Relaxed point defects in Sn3GeO5 (P21)

Each is one defect in a periodic cell, named by the atoms that it adds and removes. Nearby atoms may have rearranged, and its site needn't be the most stable one. Unless it was free, the lattice is the bulk crystal's, which may come from another functional.

O in place of one Sn atom (Ge8O41Sn23, charge -4), loosely relaxed in r2SCAN:
72
Lattice="0.6618 0 -10.975 0.3309 -10.0368 -5.4875 -10.4516 0 -5.4737" pbc="T T T"
O -8.011 -8.879 -20.136
Ge -7.214 -9.799 -18.865
O -5.563 -9.216 -18.483
O -2.83 -8.986 -17.556
O -8.115 -9.289 -17.397
Sn -4.405 -9.954 -16.529
Sn -4.458 -4.902 -16.418
Sn -9.714 -4.797 -16.422
O -9.187 -2.778 -16.19
Sn -7.318 -7.521 -16.111
Sn -1.854 -7.379 -16.015
O -5.384 -8.299 -15.726
O -0.01 -8.059 -15.654
O -6.2 -4.086 -15.31
O -8.183 -8.982 -14.77
O -2.77 -9.024 -14.836
O -3.173 -4.092 -14.401
O -8.797 -4.417 -14.179
O -6.811 -6.568 -14.01
Ge -1.537 -4.665 -13.961
Sn -9.652 -2.312 -13.988
O -1.515 -6.422 -13.88
Ge -7.094 -4.808 -13.921
Sn -4.805 -7.507 -13.822
Sn 0.644 -7.515 -13.812
O -7.652 -1.488 -13.708
Sn -4.27 -2.485 -13.542
Ge -7.397 -9.858 -13.417
Ge -2.079 -9.744 -13.361
O -5.719 -9.282 -13.074
O -0.432 -9.211 -12.913
O -0.904 -3.887 -12.475
O -6.509 -4.182 -12.358
O -3.092 -9.056 -12.036
O -8.238 -9.59 -11.9
O -9.377 -3.029 -11.895
O -3.72 -3.322 -11.646
Sn -1.816 -2.429 -11.161
Sn -7.459 -2.59 -11.098
Sn -4.772 -9.94 -10.973
Sn 0.586 -9.974 -10.909
Sn -4.773 -4.963 -10.865
Sn -7.958 -7.821 -10.84
Sn -2.19 -7.427 -10.667
O -5.908 -8.32 -10.266
O -0.268 -8.18 -10.236
O -1.083 -4.078 -9.818
O -8.655 -3.901 -9.65
O -6.174 -3.937 -9.689
O -3.206 -8.961 -9.444
O -3.69 -4.312 -8.863
O -1.771 -6.528 -8.488
O -7.319 -6.361 -8.499
Ge -2.023 -4.771 -8.479
Sn -5.433 -7.385 -8.416
Ge -7.443 -4.6 -8.411
Sn -9.877 -2.563 -8.405
Sn 0.16 -7.634 -8.168
O -7.846 -1.556 -8.238
Sn -4.865 -2.628 -8.11
Ge -2.557 -9.683 -7.935
O -2.529 -1.464 -7.809
O -0.865 -9.343 -7.711
O -8.758 -4 -7.174
O -6.239 -4.031 -7.14
O -1.488 -4.077 -6.937
O -4.096 -3.223 -6.129
Sn 0.322 -4.858 -5.772
Sn -2.239 -2.378 -5.836
Sn -7.823 -2.456 -5.724
O -1.028 -4.095 -4.219
O -3.102 -1.411 -2.426

O in place of one Sn atom (Ge8O41Sn23, charge +3, atomic moments summing to 0.8 μB), loosely relaxed in r2SCAN:
72
Lattice="0.6618 0 -10.975 0.3309 -10.0368 -5.4875 -10.4516 0 -5.4737" pbc="T T T"
O -8.001 -9.221 -20.407
Ge -7.265 -9.889 -18.891
O -5.665 -9.261 -18.392
O -8.328 -9.317 -17.562
O -2.783 -9.179 -17.432
O -8.77 -2.785 -16.81
Sn -9.494 -4.722 -16.577
Sn -7.298 -7.609 -16.229
Sn -1.963 -7.518 -16.062
O -5.413 -8.349 -15.674
O -0.059 -8.308 -15.553
O -5.999 -3.706 -15.581
O -8.284 -9.149 -14.888
O -2.898 -9.046 -14.765
O -3.226 -4.15 -14.451
O -8.61 -4.251 -14.427
O -6.607 -6.269 -14.308
Ge -1.526 -4.665 -14.165
Ge -6.878 -4.526 -14.178
O -1.409 -6.431 -14.072
Sn -4.87 -7.481 -13.805
Sn 0.438 -7.515 -13.603
Sn -9.58 -2.527 -13.628
Sn -4.232 -2.413 -13.632
Ge -7.597 -9.953 -13.491
O -7.571 -1.61 -13.456
Ge -2.25 -9.9 -13.359
O -2.051 -1.517 -13.235
O -6.042 -9.196 -12.972
O -0.685 -9.248 -12.812
O -0.76 -4.013 -12.704
O -6.036 -3.84 -12.745
O -8.505 -9.696 -11.954
O -3.35 -9.613 -11.948
O -8.982 -3.416 -11.754
O -3.573 -3.139 -11.671
Sn -1.614 -2.625 -11.536
Sn -7.208 -2.488 -11.225
Sn -4.595 -4.961 -11.111
Sn -9.938 -5.048 -10.885
Sn -4.793 -0.018 -10.918
Sn -7.574 -7.682 -10.654
Sn -2.292 -7.744 -10.619
O -0.767 -1.125 -10.577
O -5.743 -8.62 -10.182
O -0.32 -8.394 -10.187
O -0.894 -3.961 -10.095
O -6.29 -4.191 -10.033
O -3.034 -9.165 -9.24
O -8.99 -4.573 -9.052
O -3.541 -4.334 -9.095
O -7.034 -6.69 -8.753
O -1.585 -6.475 -8.784
Ge -1.839 -4.731 -8.752
Ge -7.319 -4.926 -8.743
Sn 0.309 -7.481 -8.382
Sn -5.12 -7.734 -8.306
Sn -4.5 -2.597 -8.344
O -7.667 -1.657 -8.062
O -2.556 -1.64 -8.014
Ge -2.361 -9.772 -7.742
O -0.71 -9.18 -7.32
O -1.172 -4.038 -7.272
O -6.714 -4.232 -7.195
O -3.989 -3.303 -6.35
Sn -7.531 -2.609 -6.253
Sn -2.042 -2.626 -6.017
Sn -5.52 -0.183 -5.813
Sn 0.218 -9.8 -5.498
Sn -4.991 -4.916 -5.465
Sn 0.145 -0.059 -5.546
O -1.298 -4.079 -4.626

O in place of one Sn atom (Ge8O41Sn23, charge +1, atomic moments summing to 0.8 μB), loosely relaxed in r2SCAN:
72
Lattice="0.6618 0 -10.975 0.3309 -10.0368 -5.4875 -10.4516 0 -5.4737" pbc="T T T"
O -7.946 -9.266 -20.434
Ge -7.206 -9.871 -18.892
O -5.569 -9.288 -18.461
O -8.209 -9.221 -17.56
O -2.764 -9.139 -17.54
O -8.9 -2.85 -16.88
Sn -9.577 -4.743 -16.532
Sn -7.241 -7.562 -16.206
Sn -1.907 -7.488 -16.133
O -5.376 -8.374 -15.672
O 0.014 -8.292 -15.648
O -5.984 -3.854 -15.466
O -8.18 -9.058 -14.866
O -2.804 -9.031 -14.884
O -8.62 -4.267 -14.369
O -3.262 -4.25 -14.437
O -6.691 -6.389 -14.153
Ge -1.568 -4.759 -14.155
O -1.408 -6.528 -14.073
Ge -6.901 -4.625 -14.1
Sn -4.837 -7.51 -13.78
Sn 0.504 -7.546 -13.66
Sn -4.302 -2.536 -13.66
Sn -9.594 -2.515 -13.595
Ge -7.496 -9.933 -13.494
Ge -2.164 -9.839 -13.432
O -7.568 -1.595 -13.392
O -2.07 -1.539 -13.25
O -0.545 -9.293 -12.928
O -5.936 -9.232 -12.943
O -0.839 -4.104 -12.672
O -6.089 -3.901 -12.661
O -3.204 -9.271 -12.075
O -8.482 -9.613 -11.996
O -9.027 -3.349 -11.694
O -3.604 -3.167 -11.663
Sn -1.652 -2.653 -11.553
Sn -7.218 -2.483 -11.164
Sn -4.626 -4.974 -11.036
Sn -10.001 -5.04 -10.934
Sn -4.706 -0.005 -10.942
Sn -7.548 -7.705 -10.692
Sn -2.212 -7.628 -10.664
O -0.824 -1.113 -10.637
O -5.672 -8.512 -10.219
O -0.25 -8.302 -10.237
O -0.943 -3.923 -10.059
O -6.37 -4.232 -9.975
O -2.965 -9.173 -9.358
O -9.088 -4.658 -9.055
O -3.57 -4.29 -9.083
O -7.087 -6.733 -8.709
O -1.58 -6.414 -8.694
Ge -7.417 -4.972 -8.699
Ge -1.874 -4.667 -8.682
Sn 0.324 -7.441 -8.371
Sn -5.133 -7.663 -8.327
Sn -4.559 -2.568 -8.282
O -7.786 -1.641 -8.141
O -2.668 -1.56 -8.055
Ge -2.353 -9.795 -7.828
O -0.694 -9.218 -7.401
O -1.215 -3.916 -7.231
O -6.884 -4.291 -7.126
O -4.086 -3.436 -6.382
Sn -7.628 -2.545 -6.242
Sn -2.201 -2.575 -5.853
Sn -5.202 -0.128 -5.674
Sn 0.239 -9.828 -5.561
Sn -5.141 -4.997 -5.541
Sn 0.283 -0.034 -5.483
O -1.338 -4.173 -4.594

O in place of one Sn atom (Ge8O41Sn23, charge -3, atomic moments summing to 0.8 μB), loosely relaxed in r2SCAN:
72
Lattice="0.6618 0 -10.975 0.3309 -10.0368 -5.4875 -10.4516 0 -5.4737" pbc="T T T"
O -8.185 -9.115 -20.231
Ge -7.274 -9.799 -18.894
O -5.615 -9.259 -18.528
O -2.79 -9.176 -17.634
O -8.197 -9.113 -17.494
O -8.842 -3.349 -17.193
Sn -4.415 -9.975 -16.499
Sn -7.303 -7.509 -16.205
Sn -1.9 -7.506 -16.193
O -0.058 -8.389 -15.776
O -5.402 -8.3 -15.731
O -6.134 -4.086 -15.406
O -2.812 -9.074 -14.982
O -8.22 -9.037 -14.898
O -8.729 -4.324 -14.387
O -3.335 -4.356 -14.329
O -1.498 -6.66 -14.047
Ge -1.672 -4.892 -14.002
Ge -7.045 -4.735 -14.003
Sn 0.606 -7.643 -13.907
O -6.808 -6.486 -13.948
Sn -4.892 -7.525 -13.747
Sn -4.215 -2.567 -13.655
Ge -2.147 -9.861 -13.519
Sn -9.893 -2.741 -13.549
Ge -7.62 -9.691 -13.352
O -2.24 -1.608 -13.368
O -7.739 -1.53 -13.327
O -0.48 -9.363 -13.071
O -5.893 -9.319 -13.097
O -6.323 -3.912 -12.574
O -1.01 -4.186 -12.49
O -3.154 -9.231 -12.185
O -8.672 -8.931 -12.158
O -9.09 -3.426 -11.69
O -3.79 -3.269 -11.7
Sn -7.336 -2.357 -11.354
Sn -1.874 -2.556 -11.241
Sn 0.615 -5.078 -11.084
Sn 0.603 -10.031 -11.012
Sn -4.985 -4.967 -11.012
Sn -9.967 -9.995 -10.912
Sn -2.298 -7.653 -10.655
Sn -9.356 -5.294 -10.72
O -5.646 -8.507 -10.392
O -7.315 -5.456 -10.391
O -0.316 -8.335 -10.295
O -0.909 -4.203 -9.868
O -2.974 -9.343 -9.543
O -5.887 -3.643 -9.529
O -3.539 -4.3 -8.888
O -8.878 -4.169 -8.841
Ge -7.149 -4.745 -8.677
Sn -5.264 -7.621 -8.589
O -1.8 -6.646 -8.536
Ge -1.918 -4.884 -8.54
Sn 0.252 -7.597 -8.299
O -2.69 -1.576 -8.192
Sn -9.999 -2.524 -8.139
Ge -2.418 -9.868 -7.953
Sn -4.581 -2.681 -8.044
O -6.835 -6.302 -7.874
O -8.116 -1.432 -7.831
O -0.777 -9.317 -7.572
O -1.161 -4.098 -7.139
O -6.583 -3.779 -7.059
O -3.996 -3.546 -6.217
Sn -5.351 -5.104 -5.703
Sn -2.059 -2.813 -5.668
Sn -7.664 -2.427 -5.714
Sn -5.173 -0.085 -5.724
O -1.332 -4.269 -4.352

Ge in place of one O atom (Ge9O39Sn24, charge +2), loosely relaxed in r2SCAN:
72
Lattice="0.6618 0 -10.975 0.3309 -10.0368 -5.4875 -10.4516 0 -5.4737" pbc="T T T"
Ge -7.157 -9.813 -18.932
O -5.46 -9.383 -18.294
O -8.138 -9.201 -17.492
O -2.77 -9.224 -17.47
O -8.799 -3.37 -17.343
Sn -4.401 -5.023 -16.424
Sn -7.2 -7.622 -16.204
Sn -1.887 -7.609 -16.204
O -5.372 -8.54 -15.617
O -0.085 -8.539 -15.648
O -6.002 -4.012 -15.406
O -8.201 -9.03 -14.833
O -2.879 -9 -14.735
O -8.807 -4.038 -14.639
O -3.25 -4.296 -14.434
Ge -7.184 -4.602 -14.243
O -7.146 -6.381 -14.075
Ge -1.595 -4.809 -14.002
O -1.423 -6.574 -13.939
Sn -4.543 -7.817 -13.816
Sn 0.47 -7.611 -13.784
Sn -4.26 -2.612 -13.578
Sn -9.725 -2.374 -13.609
Ge -7.562 -9.79 -13.349
Ge -2.164 -9.802 -13.286
O -7.693 -1.584 -13.302
O -5.911 -9.265 -12.873
O -0.551 -9.23 -12.824
O -6.671 -4.241 -12.566
O -0.941 -4.04 -12.53
O -8.613 -9.129 -12.063
O -3.317 -9.064 -12.097
Sn -6.777 -6.426 -11.973
O -3.699 -3.443 -11.651
O -9.229 -3.284 -11.726
Sn -7.3 -2.561 -11.273
Sn -1.843 -2.524 -11.232
Sn -10.103 -5.024 -10.994
Sn 0.617 -4.988 -11.045
Sn -4.818 -0.17 -11.033
Sn -4.888 -10.014 -10.9
Sn -10.08 -0.022 -10.886
Sn -2.149 -7.517 -10.585
Sn -4.42 -5.08 -10.638
O -0.319 -8.404 -10.115
O -5.932 -8.383 -10.002
O -6.273 -4.304 -9.901
O -1.025 -4.119 -9.904
Ge -7.837 -7.917 -9.776
O -3.18 -9.013 -9.336
O -8.939 -4.292 -9.041
O -3.585 -4.275 -8.847
O -1.753 -6.554 -8.516
Ge -7.314 -4.827 -8.54
Ge -1.893 -4.791 -8.487
O -7.171 -6.614 -8.415
Sn -9.985 -2.562 -8.263
Sn 0.29 -7.591 -8.246
Sn -5.111 -7.653 -8.13
Sn -4.648 -2.508 -8.059
O -8.024 -1.524 -7.963
Ge -2.495 -9.839 -7.904
O -2.67 -1.52 -7.834
O -0.832 -9.338 -7.463
O -6.655 -4.057 -7.081
O -1.272 -4.068 -7.001
O -4.091 -3.328 -6.175
Sn -7.629 -2.464 -5.885
Sn -2.183 -2.531 -5.698
O -1.245 -4.187 -4.371
O -3.007 -1.562 -2.472
Sn -0.133 -0.083 -0.185

Ge in place of one O atom (Ge9O39Sn24, charge +4), loosely relaxed in r2SCAN:
72
Lattice="0.6618 0 -10.975 0.3309 -10.0368 -5.4875 -10.4516 0 -5.4737" pbc="T T T"
O -7.944 -9.032 -20.313
Ge -7.302 -9.875 -18.857
O -5.71 -9.317 -18.332
O -8.46 -9.01 -17.754
O -3.146 -8.926 -17.818
O -8.75 -3.302 -17.217
Sn -4.33 -4.997 -16.407
Sn -9.77 -10.01 -16.319
Sn -4.349 -10.011 -16.257
Sn -7.161 -7.441 -16.106
Sn -1.763 -7.354 -16
O 0.048 -8.422 -15.659
O -5.36 -8.35 -15.577
O -6.04 -4.075 -15.359
O -8.155 -9.025 -14.97
O -2.693 -9.028 -14.979
O -8.727 -4.279 -14.483
O -3.288 -4.23 -14.383
O -6.861 -6.518 -14.069
O -1.277 -6.456 -14.059
Ge -7.052 -4.739 -14.038
Ge -1.611 -4.693 -14.013
Sn 0.78 -7.892 -13.816
Sn -4.857 -7.429 -13.727
Sn -9.714 -2.537 -13.638
Sn -4.333 -2.509 -13.648
Ge -7.568 -9.765 -13.46
Ge -2.132 -9.766 -13.444
O -7.751 -1.58 -13.34
O -5.952 -9.197 -12.93
O -0.522 -9.189 -12.922
O -6.391 -4.089 -12.521
O -0.953 -3.916 -12.54
O -8.575 -9.061 -12.111
O -3.174 -9.071 -12.145
O -9.203 -3.432 -11.715
O -3.823 -3.291 -11.735
Sn -7.299 -2.656 -11.166
Sn -1.991 -2.457 -11.184
Sn -4.72 -5.024 -10.984
Sn 0.633 -4.924 -11.001
Sn -2.16 -7.465 -10.874
Sn -7.596 -7.684 -10.808
O -5.818 -8.674 -10.204
O -0.406 -8.385 -10.11
O -0.95 -4.061 -9.904
O -6.378 -4.299 -9.834
O -3.249 -8.858 -9.357
O -3.598 -4.143 -9.049
O -1.877 -6.493 -8.614
Ge -1.992 -4.73 -8.594
Sn -5.028 -8.224 -8.4
Ge -9.355 -5.401 -8.43
Sn 0.039 -7.416 -8.285
Ge -6.866 -5.198 -8.337
O -5.505 -6.368 -8.082
Sn -4.668 -2.545 -8.122
Sn -10.157 -2.404 -8.01
Ge -2.53 -9.705 -7.916
O -8.147 -1.471 -7.937
O -2.635 -1.484 -7.939
O -0.939 -9.132 -7.381
O -1.289 -4.047 -7.088
O -6.453 -4.019 -7.021
O -4 -3.348 -6.251
Sn -7.502 -2.525 -5.789
Sn -2.246 -2.372 -5.763
Sn -5.141 -0.163 -5.814
Sn 0.039 -4.979 -5.671
O -1.392 -4.01 -4.459
O -2.996 -1.409 -2.408
Sn -0.132 -0.034 -0.166

Ge in place of one O atom (Ge9O39Sn24, charge -2), loosely relaxed in r2SCAN:
72
Lattice="0.6618 0 -10.975 0.3309 -10.0368 -5.4875 -10.4516 0 -5.4737" pbc="T T T"
O -7.73 -9.049 -20.317
Ge -7.101 -9.82 -18.843
O -5.427 -9.321 -18.441
O -8.062 -9.201 -17.465
O -2.786 -9.183 -17.529
O -8.875 -3.068 -17.035
Sn -1.82 -7.531 -16.16
Sn -7.276 -7.533 -16.131
O -5.359 -8.327 -15.698
O 0.068 -8.283 -15.612
O -6.005 -4.107 -15.336
O -8.099 -9.074 -14.861
O -2.763 -9.074 -14.892
O -8.637 -4.314 -14.461
O -3.397 -4.279 -14.393
Ge -1.691 -4.761 -14.114
O -6.771 -6.552 -13.991
O -1.451 -6.524 -14.003
Ge -6.998 -4.79 -14.004
Sn -4.792 -7.533 -13.781
Sn -9.625 -2.573 -13.762
Sn 0.513 -7.553 -13.642
Sn -4.321 -2.503 -13.63
Ge -2.142 -9.859 -13.415
O -7.64 -1.545 -13.396
Ge -7.481 -9.716 -13.329
O -0.485 -9.435 -12.95
O -5.807 -9.245 -12.935
O -1.073 -3.949 -12.648
O -6.354 -4.063 -12.501
O -3.14 -9.152 -12.094
O -8.476 -9.022 -12.012
O -9.181 -3.433 -11.862
O -3.784 -3.264 -11.698
Sn 0.649 -4.957 -11.36
Sn -1.871 -2.449 -11.291
Sn -7.381 -2.598 -11.203
Sn -10.108 -9.961 -10.958
Sn -4.735 -4.986 -10.98
Sn -4.751 -0.001 -10.96
Sn -4.69 -10.035 -10.941
Sn -10.074 -0.076 -10.93
Sn -2.122 -7.553 -10.738
Sn -7.518 -7.475 -10.524
O -0.312 -8.458 -10.215
O -5.619 -8.342 -10.184
O -1.004 -4.065 -10.045
O -6.284 -4.133 -9.814
O -3.048 -9.057 -9.422
O -3.653 -4.28 -8.989
O -1.708 -6.48 -8.655
Ge -9.6 -4.703 -8.701
Ge -1.949 -4.718 -8.681
O -6.865 -6.602 -8.441
Ge -7.292 -4.838 -8.439
Sn -4.995 -7.582 -8.252
Sn 0.259 -7.455 -8.341
Sn -4.7 -2.561 -8.161
Sn -10.081 -2.207 -8.036
O -2.706 -1.572 -7.994
Ge -2.422 -9.766 -7.91
O -8.009 -1.446 -7.826
O -0.842 -9.1 -7.403
O -1.296 -3.921 -7.237
O -6.528 -4.007 -7
O -4.07 -3.3 -6.236
Sn -2.174 -2.511 -5.85
Sn 0.193 -5.181 -5.805
Sn -7.555 -2.464 -5.724
Sn -5.055 -4.981 -5.484
O -1.624 -4.266 -4.689
O -2.982 -1.487 -2.492

Ge in place of one O atom (Ge9O39Sn24, charge -4), loosely relaxed in r2SCAN:
72
Lattice="0.6618 0 -10.975 0.3309 -10.0368 -5.4875 -10.4516 0 -5.4737" pbc="T T T"
O -7.721 -9.034 -20.242
Ge -7.046 -9.813 -18.804
O -5.341 -9.324 -18.514
O -2.792 -9.214 -17.604
O -7.898 -9.219 -17.365
O -8.777 -3.269 -16.669
Sn -4.416 -10.017 -16.47
Sn -1.798 -7.518 -16.293
Sn -7.316 -7.567 -16.15
O 0.055 -8.321 -15.771
O -5.373 -8.295 -15.732
O -6.033 -4.142 -15.276
O -2.853 -9.072 -15.003
O -8.091 -9 -14.777
O -3.44 -4.298 -14.387
O -1.467 -6.553 -14.163
Ge -1.73 -4.794 -14.152
O -8.666 -4.447 -14.158
Ge -6.984 -4.817 -13.9
Sn 0.502 -7.642 -13.793
Sn -4.778 -7.496 -13.822
O -6.723 -6.568 -13.84
Sn -9.58 -2.574 -13.736
Sn -4.353 -2.506 -13.584
Ge -2.201 -9.826 -13.523
O -7.574 -1.54 -13.359
Ge -7.444 -9.681 -13.287
O -0.582 -9.302 -13.15
O -5.751 -9.236 -12.952
O -1.187 -4.119 -12.613
O -6.283 -4.02 -12.443
O -3.143 -9.156 -12.139
O -8.437 -9.032 -11.946
O -9.185 -3.375 -11.731
O -3.751 -3.201 -11.66
Sn 0.673 -5.044 -11.403
Sn -1.736 -2.451 -11.39
Sn -7.367 -2.551 -11.118
Sn -4.712 -9.999 -10.969
Sn -4.693 -4.938 -10.949
Sn -10.11 -0.37 -10.869
Sn -2.022 -7.592 -10.844
Sn -7.606 -7.492 -10.497
O -0.33 -8.617 -10.204
O -5.66 -8.286 -10.235
O -1.017 -4.022 -10.051
O -6.301 -4.136 -9.785
O -3.087 -9.017 -9.477
O -3.664 -4.266 -8.948
O -1.715 -6.46 -8.706
Ge -1.938 -4.697 -8.7
Ge -9.64 -4.529 -8.573
Sn 0.244 -7.51 -8.404
O -6.907 -6.568 -8.389
Ge -7.323 -4.807 -8.396
Sn -5.013 -7.537 -8.307
Sn -10.113 -1.896 -8.266
Sn -4.717 -2.544 -8.13
Ge -2.448 -9.789 -7.996
O -2.726 -1.547 -8.032
O -8.004 -1.399 -7.778
O -0.886 -9.12 -7.457
O -1.298 -3.916 -7.24
O -6.502 -3.997 -6.97
O -4.055 -3.246 -6.206
Sn -2.131 -2.473 -5.892
Sn 0.245 -5.155 -5.698
Sn -7.604 -2.485 -5.658
Sn -5.066 -4.95 -5.461
O -1.642 -4.201 -4.68
O -2.983 -1.51 -2.614
Sn -0.026 -0.104 -0.081

Ge in place of one O atom (Ge9O39Sn24, charge +1, atomic moments summing to 0.6 μB), loosely relaxed in r2SCAN:
72
Lattice="0.6618 0 -10.975 0.3309 -10.0368 -5.4875 -10.4516 0 -5.4737" pbc="T T T"
Ge -7.208 -9.85 -18.997
O -5.495 -9.41 -18.359
O -8.139 -9.207 -17.501
O -2.807 -9.221 -17.489
O -8.79 -3.388 -17.347
Sn -4.37 -5.017 -16.417
Sn -7.218 -7.637 -16.233
Sn -1.873 -7.641 -16.188
O -5.407 -8.58 -15.671
O -0.073 -8.573 -15.611
O -6.006 -4.03 -15.428
O -8.197 -9.035 -14.832
O -2.852 -9.032 -14.767
O -8.809 -4.058 -14.64
O -3.253 -4.31 -14.426
Ge -7.18 -4.619 -14.25
O -7.104 -6.39 -14.072
O -1.411 -6.574 -13.963
Ge -1.595 -4.811 -13.996
Sn -4.559 -7.768 -13.89
Sn 0.484 -7.622 -13.751
Sn -4.282 -2.638 -13.559
Sn -9.722 -2.399 -13.587
Ge -7.562 -9.777 -13.34
Ge -2.178 -9.783 -13.283
O -7.702 -1.628 -13.253
O -5.917 -9.233 -12.888
O -0.562 -9.235 -12.794
O -6.653 -4.186 -12.599
O -0.948 -4.044 -12.518
O -3.34 -9.037 -12.114
O -8.627 -9.145 -12.049
Sn -6.682 -6.343 -11.941
O -3.697 -3.5 -11.658
O -9.222 -3.334 -11.727
Sn -7.305 -2.574 -11.267
Sn -1.875 -2.53 -11.226
Sn -4.856 -0.185 -11.1
Sn -10.111 -5.055 -10.973
Sn 0.607 -4.994 -11.038
Sn -4.924 -9.965 -10.941
Sn -10.051 -0.039 -10.866
Sn -2.091 -7.518 -10.605
Sn -4.345 -5.156 -10.592
O -0.288 -8.446 -10.059
O -5.975 -8.346 -10.033
Ge -7.898 -7.821 -9.861
O -6.245 -4.355 -9.929
O -1.024 -4.104 -9.894
O -3.169 -8.989 -9.346
O -8.92 -4.265 -9.053
O -3.568 -4.211 -8.79
Ge -7.295 -4.81 -8.554
O -1.733 -6.535 -8.521
Ge -1.888 -4.773 -8.468
O -7.206 -6.595 -8.416
Sn -9.978 -2.557 -8.257
Sn -5.155 -7.653 -8.161
Sn 0.293 -7.601 -8.204
Sn -4.628 -2.481 -8.035
Ge -2.512 -9.83 -7.911
O -8.024 -1.513 -7.947
O -2.666 -1.504 -7.808
O -0.856 -9.337 -7.424
O -6.636 -4.035 -7.099
O -1.268 -4.062 -6.976
O -4.091 -3.286 -6.129
Sn -7.622 -2.472 -5.882
Sn -2.168 -2.509 -5.677
O -1.245 -4.159 -4.347
O -3.026 -1.556 -2.475
Sn -0.135 -0.112 -0.157

Ge in place of one O atom (Ge9O39Sn24, charge +3, atomic moments summing to 0.6 μB), loosely relaxed in r2SCAN:
72
Lattice="0.6618 0 -10.975 0.3309 -10.0368 -5.4875 -10.4516 0 -5.4737" pbc="T T T"
O -7.952 -8.971 -20.31
Ge -7.331 -9.823 -18.853
O -5.733 -9.277 -18.328
O -3.16 -8.954 -17.842
O -8.478 -8.956 -17.742
O -8.802 -3.247 -17.08
Sn -9.763 -4.959 -16.382
Sn -4.356 -4.994 -16.398
Sn -4.365 -10.011 -16.265
Sn -7.196 -7.445 -16.088
Sn -1.778 -7.359 -16.042
O 0.045 -8.377 -15.673
O -5.369 -8.339 -15.589
O -6.062 -4.079 -15.33
O -8.142 -9.074 -14.976
O -2.704 -9.044 -15.001
O -8.729 -4.275 -14.388
O -3.283 -4.239 -14.383
O -1.288 -6.489 -14.067
O -6.863 -6.519 -14.027
Ge -7.049 -4.738 -13.99
Ge -1.603 -4.718 -14.038
Sn 0.737 -7.811 -13.826
Sn -4.862 -7.438 -13.732
Sn -9.721 -2.52 -13.591
Sn -4.313 -2.508 -13.641
Ge -7.567 -9.801 -13.454
Ge -2.135 -9.768 -13.461
O -7.763 -1.529 -13.319
O -0.52 -9.187 -12.96
O -5.94 -9.222 -12.949
O -0.935 -3.927 -12.579
O -6.384 -4.074 -12.482
O -3.174 -9.072 -12.16
O -8.559 -9.078 -12.108
O -9.203 -3.414 -11.671
O -3.791 -3.292 -11.733
Sn -1.939 -2.473 -11.21
Sn -7.31 -2.638 -11.129
Sn -4.72 -5.008 -10.967
Sn -2.158 -7.463 -10.882
Sn -10.116 0.001 -10.871
Sn -7.601 -7.659 -10.832
O -5.826 -8.671 -10.212
O -0.451 -8.449 -10.131
O -0.97 -4.035 -9.922
O -6.35 -4.254 -9.8
O -3.252 -8.832 -9.366
O -3.619 -4.147 -9.044
O -1.851 -6.466 -8.632
Ge -1.995 -4.702 -8.603
Ge -9.295 -5.383 -8.498
Sn -5.039 -8.22 -8.41
Sn 0.069 -7.423 -8.33
Ge -6.865 -5.191 -8.327
O -5.493 -6.356 -8.09
Sn -4.675 -2.544 -8.107
Sn -10.126 -2.579 -8.024
O -2.642 -1.483 -7.955
Ge -2.524 -9.706 -7.943
O -8.123 -1.508 -7.899
O -0.948 -9.123 -7.38
O -1.293 -3.988 -7.122
O -6.467 -4.017 -6.996
O -4.002 -3.356 -6.242
Sn -7.524 -2.504 -5.759
Sn -2.207 -2.425 -5.775
Sn -5.137 -0.164 -5.817
Sn 0.094 -5.069 -5.731
O -1.38 -4.09 -4.499
O -2.994 -1.408 -2.477
Sn -0.136 -0.02 -0.152

Ge in place of one O atom (Ge9O39Sn24, charge -1, atomic moments summing to 0.6 μB), loosely relaxed in r2SCAN:
72
Lattice="0.6618 0 -10.975 0.3309 -10.0368 -5.4875 -10.4516 0 -5.4737" pbc="T T T"
O -7.742 -9.056 -20.323
Ge -7.106 -9.816 -18.846
O -5.432 -9.328 -18.441
O -8.078 -9.182 -17.481
O -2.771 -9.188 -17.529
O -8.859 -3.108 -17.046
Sn -1.845 -7.541 -16.163
Sn -7.261 -7.527 -16.141
O -5.363 -8.337 -15.698
O 0.074 -8.269 -15.649
O -6.029 -4.113 -15.348
O -8.125 -9.06 -14.858
O -2.76 -9.079 -14.897
O -8.672 -4.306 -14.45
O -3.389 -4.287 -14.39
Ge -1.686 -4.765 -14.095
O -6.791 -6.55 -13.992
O -1.438 -6.527 -13.998
Ge -7.016 -4.79 -14.011
Sn -4.806 -7.533 -13.781
Sn 0.523 -7.544 -13.689
Sn -9.636 -2.539 -13.706
Sn -4.328 -2.51 -13.647
Ge -2.123 -9.841 -13.418
O -7.654 -1.543 -13.387
Ge -7.488 -9.725 -13.339
O -0.465 -9.382 -12.971
O -5.815 -9.252 -12.945
O -1.037 -3.964 -12.631
O -6.364 -4.055 -12.517
O -3.119 -9.141 -12.093
O -8.481 -9.028 -12.019
O -9.186 -3.446 -11.806
O -3.788 -3.27 -11.717
Sn -1.888 -2.44 -11.314
Sn 0.642 -4.921 -11.152
Sn -7.353 -2.59 -11.21
Sn -10.095 -9.964 -10.952
Sn -4.732 -4.993 -10.999
Sn -4.752 -0.008 -10.962
Sn -10.064 -0.044 -10.931
Sn -2.145 -7.549 -10.741
Sn -7.515 -7.488 -10.542
O -5.62 -8.354 -10.188
O -0.284 -8.394 -10.25
O -0.978 -4.07 -10.003
O -6.287 -4.137 -9.832
O -3.035 -9.076 -9.433
O -3.636 -4.264 -9.002
Ge -9.577 -4.683 -8.768
Ge -1.955 -4.737 -8.662
O -1.717 -6.494 -8.634
O -6.87 -6.609 -8.428
Ge -7.258 -4.845 -8.45
Sn -5.001 -7.594 -8.257
Sn 0.253 -7.491 -8.346
Sn -4.668 -2.544 -8.158
Sn -10.11 -2.204 -7.995
O -2.673 -1.559 -7.973
Ge -2.42 -9.777 -7.916
O -8.03 -1.453 -7.839
O -0.822 -9.136 -7.438
O -1.298 -3.948 -7.208
O -6.53 -4.016 -7.002
O -4.068 -3.308 -6.238
Sn 0.114 -5.179 -5.868
Sn -2.193 -2.495 -5.817
Sn -7.535 -2.465 -5.735
Sn -5.056 -4.991 -5.484
Sn -5.016 -0.003 -5.469
O -1.607 -4.249 -4.664
O -2.982 -1.501 -2.479
